Relaxed surfaces of HgCdAs2P2 (P41)

Miller indices refer to the conventional cell with roughly a = 5.5 Å, c = 20.2 Å. A slab's termination, or an adsorbate's site, needn't be the most stable one. Unless it was free, the lattice is the bulk crystal's, which may come from another functional.

A (001) slab (8 As, 4 Cd, 4 Hg and 8 P atoms), relaxed in r2SCAN with the first 12 atoms held:
24
Lattice="5.4744 0 0 0 5.4744 0 0 0 32.855" pbc="T T F"
Hg 4.838 4.865 12.219
P 1.072 1.158 12.781
As 2.714 0.077 13.956
As 0.039 2.882 13.992
P 1.701 3.864 15.229
Cd 3.5 2.039 15.607
Hg 0.609 4.838 17.248
P 4.316 1.072 17.81
As 2.593 0.039 19.021
As 5.397 2.714 18.985
P 1.61 1.701 20.259
Cd 3.435 3.5 20.636
P 1.295 4.265 7.503
Hg 5.071 0.604 7.794
As 0.205 2.861 8.953
As 2.792 5.374 8.955
P 3.887 3.774 10.185
Cd 2.112 1.962 10.618
Hg 0.616 0.597 22.266
P 4.383 4.322 22.836
As 2.799 0.007 24.026
As 5.368 2.539 24.042
Cd 2.156 3.213 25.185
P 3.96 1.457 25.483

A (100) slab (16 As, 8 Cd, 8 Hg and 16 P atoms), relaxed in r2SCAN with the first 20 atoms held:
48
Lattice="5.4744 0 0 0 20.1167 0 0 0 26.602" pbc="T T F"
Cd 2.039 14.325 11.327
Cd 3.5 19.354 11.262
P 1.61 3.889 11.6
P 3.773 8.918 11.691
P 1.072 16.528 12.143
P 4.316 1.441 12.229
Hg 0.637 5.908 12.692
Hg 4.865 10.937 12.664
As 2.714 17.704 13.223
As 2.593 2.652 13.262
As 2.882 12.71 13.34
As 2.761 7.645 13.378
Hg 0.609 0.879 13.938
Hg 4.838 15.967 13.91
P 1.158 11.499 14.373
P 4.402 6.47 14.459
P 1.701 18.977 14.911
P 3.864 13.948 15.002
Cd 3.435 4.267 15.275
Cd 1.974 9.296 15.34
As 2.631 12.666 7.734
As 3.01 8.117 7.767
Hg 4.294 10.45 7.936
P 4.344 6.683 8.829
P 0.999 11.467 8.951
Hg 3.451 16.345 9.17
P 2.161 18.477 9.231
P 3.679 13.851 9.4
Cd 1.88 9.291 9.972
Cd 3.694 4.518 10.131
As 0.306 17.782 10.321
As 5.465 2.533 10.52
As 5.456 12.748 10.532
As 5.362 7.587 10.68
As 0.113 17.646 15.922
As 0.019 2.69 16.07
As 0.009 12.591 16.082
As 5.169 7.723 16.281
Cd 1.78 14.576 16.471
Cd 3.594 19.35 16.63
P 1.795 3.793 17.202
Hg 2.024 6.287 17.432
P 3.313 8.419 17.371
P 4.476 1.409 17.651
P 1.13 16.742 17.773
Hg 1.18 0.392 18.666
As 2.464 18.175 18.835
As 2.844 2.607 18.868

A (001) slab (16 As, 8 Cd, 8 Hg and 16 P atoms), relaxed in r2SCAN with the first 28 atoms held:
48
Lattice="7.742 0 0 0 7.742 0 0 0 34.4967" pbc="T T F"
Hg 6.861 0.019 12.219
Hg 2.99 3.89 12.219
P 1.577 0.061 12.781
P 5.448 3.932 12.781
As 2.065 2.01 13.992
As 5.845 2.007 13.956
As 1.974 5.878 13.956
As 5.936 5.881 13.992
P 3.935 1.529 15.229
P 0.064 5.4 15.229
Cd 0.046 2.838 15.607
Cd 3.917 6.709 15.607
Hg 3.852 2.99 17.248
Hg 7.723 6.861 17.248
P 7.681 1.577 17.81
P 3.81 5.448 17.81
As 1.864 1.974 18.985
As 5.732 2.065 19.021
As 5.735 5.845 18.985
As 1.861 5.936 19.021
P 2.342 0.064 20.259
P 6.213 3.935 20.259
Cd 4.904 0.046 20.636
Cd 1.033 3.917 20.636
Hg 4.752 3.852 22.278
Hg 0.881 7.723 22.278
P 2.294 3.81 22.839
P 6.165 7.681 22.839
P 3.956 2.127 7.573
Hg 4.394 4.541 7.78
P 0.272 6.728 8.077
As 5.95 1.758 8.805
As 1.972 1.966 8.795
As 2.016 5.647 8.945
As 6.182 5.864 9.145
P 5.39 0.035 10.204
P 1.522 3.787 10.224
Cd 2.819 0.136 10.54
Cd 6.713 3.611 10.6
As 5.843 1.884 24.029
As 1.991 5.745 24.008
As 5.619 5.719 24.037
As 1.722 1.881 24.067
Cd 3.793 0.731 25.207
Cd 7.699 4.764 25.405
P 7.685 2.189 25.471
P 3.838 5.955 25.458
Hg 7.721 7.219 26.838

A (112) slab (24 As, 12 Cd, 12 Hg and 24 P atoms), relaxed in r2SCAN with the first 24 atoms held:
72
Lattice="7.742 0 0 0 21.5551 0 0 0 24.0217" pbc="T T F"
Cd 3.917 14.911 10.803
As 1.974 13.072 10.986
As 5.936 13.106 10.995
As 5.768 2.243 11.119
As 1.806 2.275 11.135
P 7.678 3.603 11.131
Hg 7.723 16.498 11.251
P 2.342 19.646 11.45
P 1.529 8.823 11.57
Cd 4.904 19.992 11.602
Cd 6.709 9.181 11.688
P 0.064 14.089 11.889
P 3.932 5.994 12.102
Hg 2.99 10.737 12.217
Hg 0.881 21.501 12.253
P 5.448 11.276 12.38
P 6.165 0.455 12.493
Cd 3.825 3.485 12.488
P 3.81 16.514 12.771
As 1.861 17.82 12.75
As 5.735 17.754 12.823
As 2.007 6.949 12.894
As 5.881 6.949 12.993
Hg 0.019 4.962 13.219
As 5.557 14.253 7.052
As 1.98 14.267 7.252
P 6.07 20.808 7.514
As 1.938 3.711 7.566
P 5.409 10.104 7.64
P 3.925 4.823 7.889
Cd 7.588 15.67 7.892
As 5.625 3.529 7.952
P 0.1 7.488 8.218
P 3.871 15.154 8.231
Cd 0.497 0.105 8.371
Hg 4.586 0.996 8.438
Cd 3.166 10.702 8.537
Hg 3.864 17.609 8.529
Hg 6.737 12.004 8.554
P 1.496 12.573 8.782
P 2.234 1.838 8.862
Cd 7.719 5.041 8.92
P 7.7 17.892 9.142
As 6.01 8.509 9.188
As 5.802 19.243 9.178
As 1.816 19.253 9.167
As 1.918 8.387 9.337
Hg 3.975 6.728 9.606
Cd 0.056 13.269 14.416
As 5.767 11.581 14.646
As 1.983 0.832 14.72
P 3.864 2.201 14.724
As 2.145 11.554 14.678
As 5.679 0.798 14.787
Hg 3.859 14.9 14.75
P 6.167 18.255 15.074
P 5.397 7.512 15.181
Cd 0.991 18.817 15.286
Cd 7.689 2.369 15.397
Cd 2.754 7.807 15.371
Hg 7.284 9.064 15.555
Hg 4.302 19.745 15.649
P 0.07 4.836 15.73
P 3.96 12.598 15.675
Hg 3.731 4.328 16.075
P 7.704 15.224 16.097
As 1.773 16.37 16.054
P 1.672 9.978 16.277
As 5.727 16.338 16.277
P 2.218 20.783 16.339
As 5.917 5.766 16.645
As 1.767 5.753 16.95

A (113) slab (32 As, 16 Cd, 16 Hg and 32 P atoms), relaxed in r2SCAN with the first 36 atoms held:
96
Lattice="7.742 0 0 3.871 23.2281 0 0 0 27.4068" pbc="T T F"
P 7.681 19.458 11.36
As 5.732 20.751 11.543
Hg 0.881 1.237 11.624
As 9.606 20.675 11.605
P 6.165 1.702 11.941
P 9.271 10.112 12.33
Cd 3.825 4.696 12.407
P 3.932 7.235 12.416
As 5.936 14.433 12.429
As 9.716 14.4 12.414
Cd 6.709 10.448 12.503
Cd 3.917 16.245 12.519
Hg 7.723 17.743 13.209
As 2.007 8.055 13.347
Hg 2.99 11.902 13.267
Hg 7.761 6.042 13.359
As 5.881 8.04 13.444
P 5.448 12.409 13.512
P 7.806 15.264 13.464
P 10.084 20.823 13.895
Cd 4.904 21.14 14.099
As 1.897 1.747 14.214
As 5.677 1.776 14.235
P 3.807 3.088 14.437
P 3.81 17.523 14.713
As 9.603 18.816 14.896
As 5.735 18.739 14.957
Hg 8.623 22.529 14.977
P 6.165 22.995 15.293
P 5.4 8.177 15.683
Cd 7.696 2.761 15.759
P 7.803 5.299 15.769
As 5.845 12.465 15.767
As 9.807 12.497 15.782
Cd 2.838 8.512 15.855
Cd 7.788 14.31 15.872
P 6.174 1.244 7.43
As 1.982 5.685 7.598
Cd 0.852 1.631 7.941
As 5.68 5.373 7.939
P 3.999 6.682 8.107
P 3.822 21.299 8.118
As 5.818 22.45 8.143
As 9.644 22.463 8.22
Hg 4.515 2.83 8.259
P 2.203 3.644 8.603
P 5.422 12.006 8.675
P 7.846 9.316 8.817
As 5.555 16.224 8.756
As 9.787 16.223 8.937
Cd 7.737 6.783 9.123
Cd 3.168 12.464 9.629
Cd 7.623 17.508 9.725
Hg 6.748 13.791 9.828
As 6.012 10.176 9.933
Hg 3.894 19.53 9.901
Hg 3.967 8.344 10.053
As 1.926 10.038 10.057
P 9.26 14.3 10.15
P 3.897 17.033 10.083
P 6.155 22.738 10.458
As 5.781 3.705 10.847
As 1.796 3.7 10.916
Cd 8.63 23.086 10.914
P 7.691 5.036 11.107
Hg 6.947 9.908 16.535
Hg 3.918 4.275 16.63
As 1.98 6.14 16.804
As 5.931 6.166 16.765
P 3.935 13.444 16.758
P 9.338 10.475 16.911
Hg 3.634 16.066 16.872
P 6.238 18.867 17.261
Cd 8.859 19.184 17.563
As 5.689 22.976 17.603
As 9.735 22.978 17.572
P 7.734 1.122 17.753
P 7.653 15.745 17.959
Hg 4.397 20.282 18.059
As 5.719 16.95 18.416
Cd 3.825 1.205 18.45
As 9.532 16.821 18.642
Cd 3.958 11.948 18.824
P 9.998 21.114 18.844
P 3.979 3.602 19.079
P 1.536 6.284 19.071
As 6.012 10.327 19.126
As 1.824 10.463 19.214
Hg 7.558 13.6 19.161
Hg 7.627 3.015 19.429
Cd 6.643 6.572 19.386
Hg 3.453 7.725 19.681
As 2.091 4.311 20.194
P 7.712 11.429 20.258
As 5.649 4.256 20.502
P 5.545 8.583 20.569

A (103) slab (24 As, 12 Cd, 12 Hg and 24 P atoms), relaxed in r2SCAN with the first 26 atoms held:
72
Lattice="5.4744 0 0 0 25.9694 0 0 0 26.9075" pbc="T T F"
As 2.714 13.763 11.236
As 5.435 0.665 11.431
Cd 1.974 2.449 11.799
Hg 0.637 24.007 11.846
Cd 2.039 8.883 11.871
P 1.158 4.767 12.443
As 2.882 6.359 12.409
As 5.397 19.326 12.375
Cd 3.435 21.102 12.809
P 4.316 17.377 12.903
P 3.773 1.003 12.974
As 0.039 12.102 13.327
P 1.701 13.682 13.349
As 2.761 24.918 13.476
P 4.402 23.324 13.57
P 1.072 10.074 13.896
Hg 0.609 15.861 13.871
P 1.61 19.672 13.964
As 0.077 4.64 14.458
P 3.864 6.266 14.479
As 2.593 17.662 14.469
Hg 4.838 8.521 14.91
Hg 4.865 1.951 15.005
Cd 3.5 12.82 15.001
As 2.714 10.301 15.477
As 5.435 23.173 15.671
As 5.068 4.341 6.804
Hg 0.702 2.288 7.843
Cd 1.575 5.76 7.923
P 1.092 8.264 8.013
As 3.036 9.57 7.982
As 5.461 22.786 7.992
P 4.202 20.913 8.429
Cd 1.937 11.789 8.537
P 3.751 4.538 8.706
Cd 3.632 24.427 8.947
As 5.454 15.657 8.985
P 4.501 0.83 9.276
As 2.881 2.438 9.306
P 1.407 17.204 9.535
Hg 0.472 19.53 9.484
P 1.579 23.129 9.728
P 0.91 13.65 9.802
As 0.193 8.084 10.12
P 3.883 9.611 10.171
As 2.617 21.125 10.19
Hg 4.874 5.447 10.744
Hg 4.786 11.853 10.733
Cd 3.368 16.315 10.824
Hg 0.348 20.436 15.922
Cd 1.903 25.047 15.982
Cd 2.036 5.392 16.113
As 5.38 15.885 16.619
P 1.178 1.388 16.733
As 2.963 2.913 16.71
P 4.277 13.932 17.125
P 3.638 23.427 17.081
Cd 3.28 17.466 17.159
As 0.14 8.594 17.523
P 1.709 10.255 17.601
P 4.146 19.872 17.596
Hg 0.812 12.62 17.915
As 2.746 21.474 17.992
P 1.087 6.538 18.177
P 1.466 16.184 18.365
Hg 4.639 25.268 18.375
P 3.806 2.823 18.846
As 0.271 1.515 18.896
Hg 4.449 5.281 18.909
Cd 3.415 8.85 18.937
As 2.658 14.291 18.852
As 2.459 6.715 20.021

A (101) slab (16 As, 8 Cd, 8 Hg and 16 P atoms), relaxed in r2SCAN with the first 17 atoms held:
48
Lattice="5.4744 0 0 0 20.8483 0 0 0 24.7398" pbc="T T F"
P 3.864 13.011 10.412
As 2.593 1.131 11.049
As 0.077 11.517 11.054
P 3.773 7.591 11.178
Hg 0.609 20.092 11.235
Hg 0.637 4.423 11.354
P 1.701 17.888 11.645
Cd 2.039 12.903 12.247
As 0.039 16.436 12.267
As 2.761 5.919 12.472
Hg 4.865 9.283 12.648
P 4.402 4.501 13.206
Cd 3.435 2.161 13.415
Cd 3.5 17.773 13.504
P 1.072 14.815 13.612
As 5.397 0.362 13.741
As 2.882 10.816 13.765
As 3.086 7.889 7.169
P 4.398 6.213 7.829
Hg 4.386 10.102 7.916
P 0.545 16.844 8.231
As 0.035 1.792 8.337
As 2.801 12.311 8.448
Cd 3.724 3.798 8.536
Cd 4.408 18.714 8.864
P 1.127 10.816 9.157
Cd 1.917 8.417 9.583
Hg 4.856 15.163 9.628
As 2.371 17.074 9.558
P 4.363 0.306 9.676
P 1.642 2.782 9.768
As 5.391 6.6 9.868
P 1.082 9.447 14.538
Cd 1.926 7.036 14.883
As 2.659 15.74 15.002
P 4.36 19.625 15.027
P 1.677 1.247 15.095
Hg 4.731 13.858 15.056
As 5.142 5.26 15.297
P 3.799 11.621 15.691
Hg 1.947 3.582 15.992
Hg 0.951 18.658 16.316
P 3.286 5.607 16.542
As 5.46 10.131 16.46
As 2.771 20.624 16.486
Cd 1.553 12.314 16.863
P 1.577 16.206 16.976
As 0.281 14.569 17.648

A (111) slab (24 As, 12 Cd, 12 Hg and 24 P atoms), relaxed in r2SCAN with the first 27 atoms held:
72
Lattice="7.742 0 0 3.871 20.4858 0 0 0 25.6099" pbc="T T F"
P 7.681 20.004 10.817
P 5.4 12.221 10.991
Cd 2.838 12.595 11.045
Hg 6.861 14.22 11.291
P 9.319 14.779 11.356
P 3.807 7.006 11.48
As 1.897 5.665 11.708
As 5.677 5.7 11.718
P 7.803 9.531 12.014
As 5.878 10.61 12.626
As 2.01 10.628 12.722
P 6.213 1.637 12.766
Cd 7.696 7.129 12.836
Cd 1.033 2.004 12.855
Cd 3.917 17.347 12.964
Hg 7.723 18.988 13.125
Hg 4.752 3.604 13.229
Hg 3.89 8.712 13.296
P 2.294 4.147 13.376
As 5.936 15.605 13.472
As 9.716 15.57 13.468
P 7.806 16.73 14.178
As 5.732 0.068 14.368
As 1.864 0.016 14.451
P 3.81 19.272 14.619
P 9.271 11.49 14.793
Cd 6.709 11.864 14.846
P 9.325 12.706 6.955
Hg 3.389 14.302 7.338
P 5.477 15.59 7.379
Cd 7.124 13.67 7.663
As 5.752 6.414 7.93
P 7.656 7.696 7.978
P 4.02 10.298 7.958
As 1.672 6.528 8.342
P 2.239 2.141 8.63
As 2.16 11.407 8.776
As 5.82 11.436 8.853
Cd 3.891 8.023 9.064
Cd 4.403 3.11 9.347
Hg 0.851 4.094 9.272
Hg 7.877 9.814 9.439
As 9.809 16.16 9.52
P 6.161 4.858 9.57
As 5.723 16.155 9.577
Cd 7.777 17.775 9.729
Hg 3.879 19.735 10.152
P 3.862 17.297 10.364
As 1.948 0.92 10.563
As 5.666 0.872 10.591
Hg 3.224 13.249 14.972
P 5.545 14.065 15.17
P 7.767 6.289 15.262
As 5.875 4.956 15.466
As 1.835 4.917 15.571
P 3.99 9.054 15.781
Cd 3.84 6.575 15.879
Hg 7.607 8.572 16.283
P 2.284 1.011 16.529
Cd 4.815 1.666 16.587
As 2.096 10.086 16.568
As 5.692 10.199 16.814
Cd 7.765 16.469 16.8
Hg 8.156 2.567 16.857
As 9.903 14.911 16.988
Hg 3.829 18.596 17.14
As 5.753 14.825 17.315
P 6.083 3.707 17.38
P 3.841 16.098 17.545
As 9.409 19.934 17.968
P 7.668 18.698 18.072
As 5.783 20.007 18.249

A (111) slab (24 As, 12 Cd, 12 Hg and 24 P atoms), relaxed in r2SCAN with the first 27 atoms held:
72
Lattice="7.742 0 0 3.871 20.4858 0 0 0 25.6099" pbc="T T F"
P 7.681 20.004 10.817
P 5.4 12.221 10.991
Cd 2.838 12.595 11.045
Hg 6.861 14.22 11.291
P 9.319 14.779 11.356
P 3.807 7.006 11.48
As 1.897 5.665 11.708
As 5.677 5.7 11.718
P 7.803 9.531 12.014
As 5.878 10.61 12.626
As 2.01 10.628 12.722
P 6.213 1.637 12.766
Cd 7.696 7.129 12.836
Cd 1.033 2.004 12.855
Cd 3.917 17.347 12.964
Hg 7.723 18.988 13.125
Hg 4.752 3.604 13.229
Hg 3.89 8.712 13.296
P 2.294 4.147 13.376
As 5.936 15.605 13.472
As 9.716 15.57 13.468
P 7.806 16.73 14.178
As 5.732 0.068 14.368
As 1.864 0.016 14.451
P 3.81 19.272 14.619
P 9.271 11.49 14.793
Cd 6.709 11.864 14.846
P 9.324 12.704 6.967
Hg 3.394 14.294 7.351
P 5.477 15.586 7.379
Cd 7.115 13.66 7.664
As 5.764 6.422 7.928
P 7.687 7.674 8.014
P 4.017 10.297 7.955
As 1.688 6.478 8.346
P 2.227 2.121 8.629
As 2.159 11.399 8.781
As 5.818 11.43 8.856
Cd 3.877 8.01 9.054
Cd 4.377 3.115 9.348
Hg 0.807 4.048 9.262
Hg 7.869 9.811 9.441
As 9.806 16.159 9.517
P 6.141 4.858 9.564
As 5.723 16.152 9.581
Cd 7.772 17.777 9.722
Hg 3.865 19.735 10.154
P 3.858 17.296 10.361
As 1.942 0.908 10.57
As 5.66 0.879 10.587
Hg 3.226 13.245 14.974
P 5.545 14.065 15.171
P 7.759 6.286 15.26
As 5.87 4.951 15.468
As 1.829 4.918 15.569
P 3.988 9.054 15.784
Cd 3.84 6.573 15.881
Hg 7.629 8.584 16.262
P 2.291 1.008 16.53
Cd 4.828 1.65 16.58
As 2.091 10.086 16.569
As 5.694 10.19 16.801
Cd 7.772 16.464 16.801
Hg 8.164 2.565 16.856
As 9.903 14.895 17.005
Hg 3.812 18.612 17.147
As 5.751 14.836 17.311
P 6.086 3.697 17.378
P 3.835 16.107 17.522
P 7.709 18.719 18.016
As 9.445 19.968 18.057
As 5.807 19.99 18.239

A (110) slab (24 As, 12 Cd, 12 Hg and 24 P atoms), relaxed in r2SCAN with the first 24 atoms held:
72
Lattice="7.742 0 0 0 20.1167 0 0 0 25.1764" pbc="T T F"
P 2.342 3.889 11.061
Cd 4.904 4.267 11.079
Hg 0.881 5.908 11.145
Hg 6.861 15.967 11.106
P 1.577 16.528 11.064
P 6.165 6.47 11.186
P 5.4 13.948 11.19
Cd 2.838 14.325 11.171
Hg 7.723 0.879 12.006
Cd 3.917 19.354 12.158
P 3.807 8.918 12.655
P 0.061 11.499 12.702
As 1.861 2.652 12.931
As 5.735 2.616 13.023
As 1.974 17.704 12.989
As 5.936 17.739 12.986
As 1.897 7.645 13.132
As 5.677 7.681 13.135
As 5.878 12.674 13.099
As 2.01 12.71 13.191
P 3.81 1.441 13.419
P 0.064 18.977 13.467
Cd 7.696 9.296 13.963
Hg 3.89 10.937 14.115
P 6.044 3.738 6.979
P 2.199 6.717 7.157
P 5.454 16.328 7.206
P 1.579 13.461 7.297
Cd 0.388 5.027 7.439
Hg 4.215 5.36 7.376
Hg 3.317 15.159 7.449
Cd 7.138 14.548 7.826
P 7.68 8.904 8.619
P 4.021 11.479 8.635
Hg 3.765 1.08 8.93
Cd 0.031 19.249 8.899
As 1.766 2.83 9.026
As 2.037 17.561 9.002
As 5.771 2.77 9.05
As 5.738 17.578 9.091
As 5.853 7.598 9.187
As 1.79 7.652 9.248
As 2.104 12.534 9.364
As 5.869 12.523 9.415
P 7.681 1.535 9.548
P 3.844 18.829 9.599
Cd 3.873 9.234 10.005
Hg 0.111 10.662 10.339
P 6.165 3.935 14.917
Cd 0.924 4.424 14.855
Hg 3.258 15.638 14.924
P 5.592 16.461 14.92
Hg 4.758 5.992 15.093
P 2.302 6.503 15.089
P 1.536 13.892 15.104
Cd 6.699 14.171 15.196
Hg 3.877 1.173 16.019
Cd 0.034 19.154 16.109
P 7.661 8.761 16.476
P 3.971 11.575 16.522
As 2.197 17.675 16.524
As 1.713 2.604 16.658
As 5.805 2.777 16.867
As 5.784 17.6 16.892
P 3.886 18.916 16.911
P 7.681 1.451 16.98
Cd 3.945 9.102 16.978
Hg 7.582 11.218 16.994
As 1.794 7.565 17.103
As 2.075 12.755 17.07
As 5.978 7.463 17.215
As 5.655 12.91 17.337

A (110) slab (24 As, 12 Cd, 12 Hg and 24 P atoms), relaxed in r2SCAN with the first 24 atoms held:
72
Lattice="7.742 0 0 0 20.1167 0 0 0 25.1764" pbc="T T F"
P 2.342 3.889 11.061
Cd 4.904 4.267 11.079
Hg 0.881 5.908 11.145
Hg 6.861 15.967 11.106
P 1.577 16.528 11.064
P 6.165 6.47 11.186
P 5.4 13.948 11.19
Cd 2.838 14.325 11.171
Hg 7.723 0.879 12.006
Cd 3.917 19.354 12.158
P 3.807 8.918 12.655
P 0.061 11.499 12.702
As 1.861 2.652 12.931
As 5.735 2.616 13.023
As 1.974 17.704 12.989
As 5.936 17.739 12.986
As 1.897 7.645 13.132
As 5.677 7.681 13.135
As 5.878 12.674 13.099
As 2.01 12.71 13.191
P 3.81 1.441 13.419
P 0.064 18.977 13.467
Cd 7.696 9.296 13.963
Hg 3.89 10.937 14.115
P 6.075 3.785 7.005
P 5.463 16.401 7.143
P 2.226 6.741 7.19
P 1.574 13.526 7.308
Hg 4.262 5.418 7.412
Hg 3.353 15.19 7.413
Cd 0.447 5.022 7.48
Cd 7.101 14.582 7.813
P 7.686 8.911 8.622
P 4.02 11.48 8.623
Hg 3.776 1.078 8.924
Cd 0.024 19.242 8.912
As 1.774 2.828 9.025
As 5.779 2.773 9.048
As 2.039 17.567 9.004
As 5.736 17.571 9.086
As 5.85 7.629 9.206
As 1.797 7.675 9.274
As 2.103 12.553 9.339
As 5.873 12.562 9.389
P 7.687 1.536 9.548
P 3.851 18.831 9.602
Cd 3.874 9.287 10.022
Hg 0.098 10.72 10.308
P 6.175 3.932 14.918
Cd 0.934 4.427 14.857
Hg 3.265 15.628 14.925
P 5.594 16.461 14.921
Hg 4.746 5.966 15.068
P 2.303 6.512 15.095
P 1.537 13.889 15.107
Cd 6.696 14.165 15.199
Hg 3.861 1.179 16.02
Cd 0.042 19.142 16.109
P 7.658 8.754 16.473
P 3.97 11.576 16.523
As 2.192 17.651 16.555
As 1.735 2.642 16.703
P 7.712 1.454 16.934
As 5.82 2.76 16.858
As 5.779 17.606 16.89
P 3.876 18.914 16.884
Cd 3.961 9.099 16.969
Hg 7.598 11.231 16.98
As 1.8 7.575 17.106
As 2.076 12.753 17.075
As 5.985 7.459 17.222
As 5.653 12.9 17.34
